Relaxed structures from a DFT study of Cr(CO)6 adsorbed on bare anatase TiO2(101)

They can include metastable forms and reference structures, such as a clean host or a free molecule. Learned potentials proposed many of the starting structures, and made any amorphous part.

A slab (C6CrO102Ti48), relaxed in r2SCAN+rVV10 with the first 36 atoms held:
157
Lattice="11.3252 0 0 0 10.2475 0 0 0 34" pbc="T T F"
O 3.773 1.525 5
O 7.548 1.525 5
O 11.323 1.525 5
O 1.885 6.649 5
O 5.661 6.649 5
O 9.436 6.649 5
O 1.886 3.627 5.66
O 5.661 3.627 5.66
O 9.436 3.627 5.66
O 3.773 8.751 5.66
O 7.548 8.751 5.66
O 11.323 8.751 5.66
Ti 3.774 3.12 5.878
Ti 7.549 3.12 5.878
Ti 11.324 3.12 5.878
Ti 1.886 8.243 5.878
Ti 5.661 8.243 5.878
Ti 9.436 8.243 5.878
Ti 3.773 0.345 6.408
Ti 7.548 0.345 6.408
Ti 11.323 0.345 6.408
O 3.773 5.083 6.402
O 7.548 5.083 6.402
O 11.323 5.083 6.402
Ti 1.885 5.469 6.408
Ti 5.66 5.469 6.408
Ti 9.435 5.469 6.408
O 1.886 10.207 6.402
O 5.661 10.207 6.402
O 9.436 10.207 6.402
O 3.773 2.171 7.378
O 7.549 2.171 7.378
O 11.324 2.171 7.378
O 1.886 7.295 7.378
O 5.661 7.295 7.378
O 9.436 7.295 7.378
O 5.661 5.04 8.449
O 1.885 5.039 8.452
O 9.436 5.039 8.452
O 3.773 10.163 8.45
O 7.549 10.163 8.45
O 11.323 10.163 8.453
Ti 3.773 1.669 9.321
Ti 7.549 1.669 9.321
Ti 11.323 1.666 9.322
Ti 1.885 6.79 9.321
Ti 5.661 6.794 9.321
Ti 9.437 6.79 9.321
O 1.885 2.068 9.372
O 5.661 2.069 9.37
O 9.436 2.068 9.372
O 3.773 7.192 9.37
O 7.549 7.192 9.37
O 11.324 7.192 9.371
O 3.773 3.564 9.943
O 7.549 3.564 9.943
O 11.323 3.563 9.943
O 1.885 8.687 9.944
O 5.661 8.688 9.943
O 9.437 8.687 9.944
Ti 1.885 3.948 9.994
Ti 9.437 3.948 9.994
Ti 5.661 3.951 9.988
Ti 3.772 9.073 9.989
Ti 7.55 9.073 9.989
Ti 11.324 9.073 9.994
O 3.772 0.607 10.844
O 7.549 0.607 10.844
O 11.324 0.607 10.847
O 1.884 5.731 10.845
O 5.661 5.733 10.842
O 9.438 5.731 10.845
O 1.883 3.524 11.963
O 5.661 3.529 11.956
O 9.439 3.524 11.963
O 3.771 8.649 11.958
O 7.55 8.649 11.958
O 11.324 8.647 11.965
Ti 3.773 0.186 12.811
Ti 7.549 0.186 12.81
Ti 11.324 0.183 12.815
Ti 1.885 5.307 12.811
Ti 5.661 5.313 12.81
Ti 9.437 5.307 12.811
O 1.885 0.57 12.863
O 5.661 0.572 12.858
O 9.437 0.57 12.863
O 3.772 5.697 12.857
O 7.55 5.697 12.857
O 11.324 5.694 12.865
O 3.773 2.066 13.431
O 7.549 2.066 13.431
O 11.324 2.063 13.445
O 1.885 7.188 13.441
O 5.661 7.191 13.434
O 9.437 7.188 13.441
Ti 1.886 2.462 13.493
Ti 5.661 2.468 13.476
Ti 9.436 2.462 13.493
Ti 3.772 7.589 13.481
Ti 7.55 7.59 13.481
Ti 11.324 7.589 13.493
O 5.661 4.226 14.346
O 3.774 9.344 14.348
O 7.548 9.344 14.348
O 1.888 4.221 14.351
O 9.434 4.221 14.351
O 11.324 9.342 14.355
O 1.893 1.969 15.44
O 5.661 1.982 15.417
O 9.429 1.969 15.44
O 3.774 7.094 15.43
O 7.548 7.095 15.43
O 11.324 7.094 15.447
Ti 1.885 3.808 16.383
Ti 5.661 3.806 16.387
Ti 9.437 3.808 16.383
O 3.774 4.197 16.385
O 7.547 4.197 16.385
O 11.324 4.201 16.38
Ti 3.774 8.925 16.387
Ti 7.548 8.925 16.386
Ti 11.324 8.932 16.395
O 1.886 9.321 16.388
O 5.661 9.307 16.383
O 9.435 9.321 16.388
Ti 5.661 1.026 16.91
Ti 3.773 6.151 16.932
Ti 7.549 6.151 16.932
Ti 1.897 1.021 16.952
Ti 9.425 1.021 16.952
Ti 11.324 6.152 16.955
O 3.786 0.527 17.121
O 7.536 0.527 17.121
O 11.324 0.533 17.138
O 1.888 5.645 17.162
O 5.661 5.645 17.161
O 9.434 5.645 17.162
O 1.885 2.648 17.804
O 5.661 2.623 17.795
O 9.437 2.647 17.804
O 3.772 7.753 17.803
O 7.55 7.753 17.803
O 11.323 7.763 17.817
O 1.95 0.261 19.378
O 9.371 0.26 19.376
O 11.323 4.261 19.546
C 1.25 0.831 20.091
C 10.07 0.83 20.09
C 11.323 3.265 20.099
Cr 11.322 1.687 21.182
C 1.38 2.494 22.218
C 9.938 2.494 22.216
C 11.321 0.212 22.374
O 2.221 2.965 22.825
O 9.096 2.966 22.822
O 11.32 9.576 23.095

A slab (C6CrO102Ti48), relaxed in r2SCAN+rVV10 with the first 36 atoms held:
157
Lattice="11.3252 0 0 0 10.2475 0 0 0 34" pbc="T T F"
O 3.773 1.525 5
O 7.548 1.525 5
O 11.323 1.525 5
O 1.885 6.649 5
O 5.661 6.649 5
O 9.436 6.649 5
O 1.886 3.627 5.66
O 5.661 3.627 5.66
O 9.436 3.627 5.66
O 3.773 8.751 5.66
O 7.548 8.751 5.66
O 11.323 8.751 5.66
Ti 3.774 3.12 5.878
Ti 7.549 3.12 5.878
Ti 11.324 3.12 5.878
Ti 1.886 8.243 5.878
Ti 5.661 8.243 5.878
Ti 9.436 8.243 5.878
Ti 3.773 0.345 6.408
Ti 7.548 0.345 6.408
Ti 11.323 0.345 6.408
O 3.773 5.083 6.402
O 7.548 5.083 6.402
O 11.323 5.083 6.402
Ti 1.885 5.469 6.408
Ti 5.66 5.469 6.408
Ti 9.435 5.469 6.408
O 1.886 10.207 6.402
O 5.661 10.207 6.402
O 9.436 10.207 6.402
O 3.773 2.171 7.378
O 7.549 2.171 7.378
O 11.324 2.171 7.378
O 1.886 7.295 7.378
O 5.661 7.295 7.378
O 9.436 7.295 7.378
O 3.773 10.164 8.45
O 1.885 5.04 8.45
O 5.661 5.04 8.45
O 9.436 5.04 8.453
O 7.549 10.163 8.453
O 11.323 10.163 8.453
Ti 3.773 1.671 9.32
Ti 7.549 1.667 9.321
Ti 11.323 1.667 9.321
Ti 1.886 6.793 9.321
Ti 5.661 6.793 9.321
Ti 9.436 6.791 9.322
O 1.885 2.069 9.37
O 5.662 2.069 9.37
O 9.436 2.069 9.371
O 3.773 7.193 9.37
O 7.549 7.192 9.371
O 11.323 7.192 9.371
O 3.773 3.565 9.942
O 7.549 3.564 9.944
O 11.323 3.564 9.944
O 1.885 8.688 9.944
O 5.661 8.688 9.944
O 9.436 8.687 9.944
Ti 9.436 3.95 9.995
Ti 1.885 3.95 9.989
Ti 5.662 3.95 9.989
Ti 3.773 9.075 9.989
Ti 7.549 9.073 9.994
Ti 11.323 9.073 9.994
O 3.773 0.61 10.842
O 7.55 0.608 10.846
O 11.322 0.608 10.846
O 1.885 5.732 10.844
O 5.662 5.732 10.844
O 9.436 5.731 10.847
O 1.884 3.527 11.958
O 5.663 3.527 11.958
O 9.436 3.524 11.966
O 7.552 8.649 11.964
O 11.32 8.649 11.963
O 3.773 8.654 11.956
Ti 3.773 0.19 12.811
Ti 7.549 0.185 12.811
Ti 11.322 0.185 12.811
Ti 1.885 5.311 12.811
Ti 5.661 5.311 12.811
Ti 9.436 5.308 12.816
O 1.885 0.575 12.857
O 5.662 0.575 12.857
O 9.436 0.572 12.866
O 3.773 5.698 12.858
O 7.549 5.696 12.863
O 11.323 5.696 12.863
O 3.773 2.068 13.435
O 7.549 2.065 13.442
O 11.322 2.065 13.442
O 1.886 7.191 13.433
O 5.661 7.191 13.433
O 9.436 7.187 13.446
Ti 1.884 2.467 13.481
Ti 5.663 2.467 13.481
Ti 9.436 2.466 13.495
Ti 3.773 7.593 13.477
Ti 7.549 7.588 13.494
Ti 11.323 7.588 13.494
O 1.885 4.222 14.348
O 5.661 4.222 14.348
O 3.773 9.352 14.347
O 9.436 4.22 14.356
O 0.001 9.346 14.351
O 7.546 9.346 14.351
O 1.887 1.974 15.43
O 5.66 1.974 15.43
O 9.436 1.974 15.449
O 0.006 7.094 15.441
O 3.773 7.108 15.419
O 7.541 7.094 15.441
Ti 1.886 3.805 16.387
Ti 5.661 3.805 16.387
Ti 9.436 3.812 16.397
O 3.773 4.188 16.382
O 7.548 4.201 16.39
O 11.324 4.201 16.39
Ti 3.773 8.933 16.388
Ti 7.55 8.936 16.383
Ti 11.322 8.936 16.383
O 1.887 9.324 16.384
O 5.66 9.324 16.384
O 9.436 9.329 16.379
Ti 1.886 1.03 16.932
Ti 5.661 1.03 16.932
Ti 3.773 6.153 16.911
Ti 9.436 1.032 16.956
Ti 0.009 6.149 16.955
Ti 7.538 6.149 16.954
O 1.898 5.654 17.125
O 5.649 5.654 17.125
O 9.436 5.66 17.142
O 0.001 0.525 17.161
O 3.773 0.523 17.162
O 7.546 0.525 17.161
O 1.885 2.633 17.803
O 5.662 2.633 17.803
O 9.436 2.643 17.819
O 3.773 7.751 17.796
O 7.55 7.777 17.804
O 11.322 7.777 17.804
O 0.063 5.398 19.391
O 7.484 5.398 19.391
O 9.436 9.409 19.529
C 8.183 5.977 20.097
C 10.689 5.977 20.097
C 9.436 8.415 20.088
Cr 9.436 6.844 21.181
C 8.052 7.659 22.208
C 10.821 7.659 22.208
C 9.436 5.381 22.385
O 0.339 8.134 22.809
O 7.208 8.134 22.809
O 9.436 4.503 23.114

A slab (C6CrO102Ti48), relaxed in r2SCAN+rVV10 with the first 36 atoms held:
157
Lattice="11.3252 0 0 0 10.2475 0 0 0 34" pbc="T T F"
O 3.773 1.525 5
O 7.548 1.525 5
O 11.323 1.525 5
O 1.885 6.649 5
O 5.661 6.649 5
O 9.436 6.649 5
O 1.886 3.627 5.66
O 5.661 3.627 5.66
O 9.436 3.627 5.66
O 3.773 8.751 5.66
O 7.548 8.751 5.66
O 11.323 8.751 5.66
Ti 3.774 3.12 5.878
Ti 7.549 3.12 5.878
Ti 11.324 3.12 5.878
Ti 1.886 8.243 5.878
Ti 5.661 8.243 5.878
Ti 9.436 8.243 5.878
Ti 3.773 0.345 6.408
Ti 7.548 0.345 6.408
Ti 11.323 0.345 6.408
O 3.773 5.083 6.402
O 7.548 5.083 6.402
O 11.323 5.083 6.402
Ti 1.885 5.469 6.408
Ti 5.66 5.469 6.408
Ti 9.435 5.469 6.408
O 1.886 10.207 6.402
O 5.661 10.207 6.402
O 9.436 10.207 6.402
O 3.773 2.171 7.378
O 7.549 2.171 7.378
O 11.324 2.171 7.378
O 1.886 7.295 7.378
O 5.661 7.295 7.378
O 9.436 7.295 7.378
O 3.774 10.165 8.449
O 7.548 10.165 8.449
O 11.324 10.166 8.45
O 1.885 5.037 8.455
O 5.661 5.039 8.451
O 9.436 5.037 8.454
Ti 3.773 1.671 9.32
Ti 7.549 1.671 9.32
Ti 11.324 1.671 9.319
Ti 1.887 6.787 9.322
Ti 5.661 6.792 9.322
Ti 9.436 6.788 9.322
O 1.886 2.071 9.371
O 5.661 2.071 9.37
O 9.437 2.071 9.371
O 3.773 7.191 9.37
O 7.549 7.191 9.37
O 11.324 7.189 9.371
O 3.773 3.564 9.949
O 7.549 3.564 9.949
O 1.886 8.688 9.936
O 5.661 8.688 9.939
O 9.436 8.688 9.936
O 11.324 3.564 9.951
Ti 1.886 3.95 10.001
Ti 9.436 3.95 10
Ti 5.661 3.952 9.992
Ti 3.772 9.073 9.986
Ti 7.55 9.073 9.986
Ti 11.324 9.07 9.985
O 3.771 0.609 10.842
O 7.552 0.61 10.842
O 11.324 0.61 10.844
O 1.887 5.729 10.848
O 5.661 5.732 10.844
O 9.435 5.729 10.847
O 11.324 8.651 11.948
O 1.884 3.522 11.975
O 5.661 3.528 11.963
O 9.438 3.521 11.975
O 3.772 8.652 11.952
O 7.551 8.652 11.952
Ti -0.001 0.194 12.799
Ti 3.773 0.192 12.806
Ti 7.55 0.192 12.806
Ti 1.888 5.301 12.819
Ti 5.662 5.31 12.816
Ti 9.435 5.301 12.819
O 1.886 0.576 12.865
O 5.661 0.582 12.853
O 9.437 0.576 12.866
O -0.001 5.691 12.859
O 3.773 5.693 12.861
O 7.55 5.693 12.861
O 3.772 2.067 13.447
O 7.55 2.067 13.447
O 1.887 7.19 13.427
O 5.661 7.192 13.426
O 9.436 7.19 13.427
O 11.324 2.062 13.459
Ti 1.887 2.466 13.514
Ti 5.661 2.469 13.486
Ti 9.436 2.467 13.514
Ti -0.001 7.584 13.466
Ti 3.773 7.591 13.473
Ti 7.55 7.591 13.473
O -0.001 9.34 14.333
O 3.782 9.344 14.339
O 7.541 9.344 14.339
O 1.885 4.225 14.365
O 5.661 4.23 14.356
O 9.438 4.225 14.365
O 5.661 1.987 15.426
O -0.001 7.089 15.415
O 3.774 7.097 15.423
O 7.548 7.097 15.423
O 1.891 1.977 15.466
O 9.432 1.977 15.466
Ti 11.323 8.955 16.34
Ti 1.883 3.801 16.414
Ti 5.661 3.81 16.4
Ti 9.439 3.801 16.413
O -0.001 4.203 16.407
O 3.772 4.199 16.406
O 7.551 4.199 16.405
Ti 3.772 8.934 16.374
Ti 7.55 8.934 16.374
O 1.89 9.332 16.353
O 5.661 9.312 16.376
O 9.433 9.332 16.352
Ti 5.661 1.028 16.917
Ti -0.001 6.168 16.927
Ti 3.771 6.159 16.927
Ti 7.552 6.159 16.927
Ti 1.896 1.022 16.981
Ti 9.427 1.023 16.981
O 3.787 0.527 17.128
O 7.535 0.527 17.128
O 11.324 0.524 17.139
O 1.884 5.659 17.162
O 5.661 5.656 17.157
O 9.439 5.659 17.162
O 1.882 2.64 17.833
O 5.662 2.626 17.803
O 9.44 2.64 17.833
O 3.759 7.763 17.797
O 7.564 7.763 17.797
O 11.323 7.795 17.775
O 1.957 10.159 19.246
O 9.366 10.157 19.246
C 1.253 9.71 20.035
C 10.069 9.708 20.036
O 0.004 6.255 20.216
C 0.002 7.337 20.579
Cr 0 9.105 21.29
C 11.321 0.572 22.099
C 1.379 8.575 22.492
C 9.948 8.567 22.493
O 11.319 1.6 22.593
O 2.219 8.267 23.199
O 9.111 8.254 23.2

A slab (C6CrO102Ti48), relaxed in r2SCAN+rVV10 with the first 36 atoms held:
157
Lattice="11.3252 0 0 0 10.2475 0 0 0 34" pbc="T T F"
O 3.773 1.525 5
O 7.548 1.525 5
O 11.323 1.525 5
O 1.885 6.649 5
O 5.661 6.649 5
O 9.436 6.649 5
O 1.886 3.627 5.66
O 5.661 3.627 5.66
O 9.436 3.627 5.66
O 3.773 8.751 5.66
O 7.548 8.751 5.66
O 11.323 8.751 5.66
Ti 3.774 3.12 5.878
Ti 7.549 3.12 5.878
Ti 11.324 3.12 5.878
Ti 1.886 8.243 5.878
Ti 5.661 8.243 5.878
Ti 9.436 8.243 5.878
Ti 3.773 0.345 6.408
Ti 7.548 0.345 6.408
Ti 11.323 0.345 6.408
O 3.773 5.083 6.402
O 7.548 5.083 6.402
O 11.323 5.083 6.402
Ti 1.885 5.469 6.408
Ti 5.66 5.469 6.408
Ti 9.435 5.469 6.408
O 1.886 10.207 6.402
O 5.661 10.207 6.402
O 9.436 10.207 6.402
O 3.773 2.171 7.378
O 7.549 2.171 7.378
O 11.324 2.171 7.378
O 1.886 7.295 7.378
O 5.661 7.295 7.378
O 9.436 7.295 7.378
O 3.774 10.165 8.45
O 7.548 10.166 8.449
O 11.324 10.167 8.45
O 1.885 5.037 8.454
O 5.661 5.038 8.452
O 9.436 5.037 8.455
Ti 3.773 1.671 9.32
Ti 7.549 1.672 9.32
Ti 11.323 1.673 9.319
Ti 1.887 6.788 9.321
Ti 5.661 6.792 9.322
Ti 9.435 6.786 9.322
O 1.886 2.071 9.371
O 5.661 2.071 9.371
O 9.436 2.071 9.371
O 3.773 7.191 9.37
O 7.549 7.191 9.37
O 11.324 7.19 9.371
O 3.773 3.564 9.95
O 1.886 8.688 9.936
O 5.661 8.688 9.938
O 9.436 8.688 9.935
O 7.549 3.564 9.951
O 11.324 3.564 9.95
Ti 1.886 3.95 10.001
Ti 5.661 3.952 9.994
Ti 9.436 3.95 10.004
Ti 3.772 9.073 9.987
Ti 7.55 9.072 9.985
Ti 11.323 9.07 9.984
O 3.772 0.609 10.842
O 7.551 0.609 10.842
O 11.323 0.611 10.844
O 1.888 5.73 10.847
O 5.66 5.733 10.845
O 9.434 5.73 10.847
O 11.323 8.652 11.946
O 1.883 3.522 11.975
O 5.66 3.529 11.965
O 9.44 3.523 11.978
O 3.772 8.653 11.954
O 7.55 8.653 11.952
Ti 3.773 0.192 12.807
Ti 7.549 0.194 12.804
Ti 11.324 0.198 12.797
Ti 1.888 5.302 12.818
Ti 5.66 5.311 12.817
Ti 9.434 5.3 12.82
O 1.885 0.579 12.864
O 5.661 0.579 12.857
O 9.437 0.579 12.866
O 3.773 5.693 12.864
O 7.548 5.694 12.86
O 11.324 5.692 12.855
O 3.775 2.068 13.441
O 7.548 2.068 13.44
O 1.887 7.191 13.426
O 5.66 7.193 13.428
O 9.435 7.192 13.427
O 11.324 2.061 13.471
Ti 1.888 2.466 13.515
Ti 5.661 2.47 13.489
Ti 9.435 2.466 13.522
Ti 3.772 7.593 13.476
Ti 7.55 7.591 13.472
Ti 11.323 7.583 13.46
O 3.776 9.346 14.342
O 7.545 9.345 14.339
O 11.324 9.339 14.329
O 1.882 4.229 14.364
O 5.663 4.228 14.359
O 9.438 4.232 14.366
O 5.663 1.984 15.433
O 0 7.094 15.412
O 3.773 7.099 15.427
O 7.546 7.096 15.423
O 1.923 1.983 15.462
O 9.401 1.99 15.464
Ti 0.002 8.955 16.325
Ti 1.881 3.809 16.407
Ti 5.661 3.812 16.403
Ti 9.438 3.8 16.415
O 3.773 4.202 16.408
O 7.551 4.201 16.412
O 11.321 4.207 16.402
Ti 3.771 8.932 16.382
Ti 7.544 8.934 16.366
O 1.892 9.329 16.363
O 5.66 9.319 16.368
O 9.429 9.33 16.358
Ti 5.66 1.029 16.928
Ti 3.771 6.159 16.93
Ti 7.553 6.16 16.929
Ti 11.321 6.175 16.927
O 0 0.55 17.049
Ti 1.902 1.03 16.98
Ti 9.439 1.019 16.984
O 3.787 0.522 17.155
O 7.534 0.516 17.161
O 1.881 5.664 17.16
O 5.662 5.657 17.159
O 9.438 5.662 17.165
O 1.871 2.65 17.826
O 5.663 2.629 17.808
O 9.451 2.64 17.838
O 3.768 7.763 17.801
O 7.563 7.769 17.797
O 11.312 7.798 17.775
O 1.665 0.058 19.222
C 9.389 10.129 19.262
C 0.759 10.055 19.888
O 8.779 9.629 20.097
O 11.115 6.676 20.549
C 10.962 7.79 20.737
Cr 10.783 9.647 21.161
C 10.595 1.252 21.564
O 10.538 2.357 21.837
C 0.9 9.549 22.295
C 9.712 9.194 22.688
O 1.803 9.491 23
O 9.15 8.923 23.64
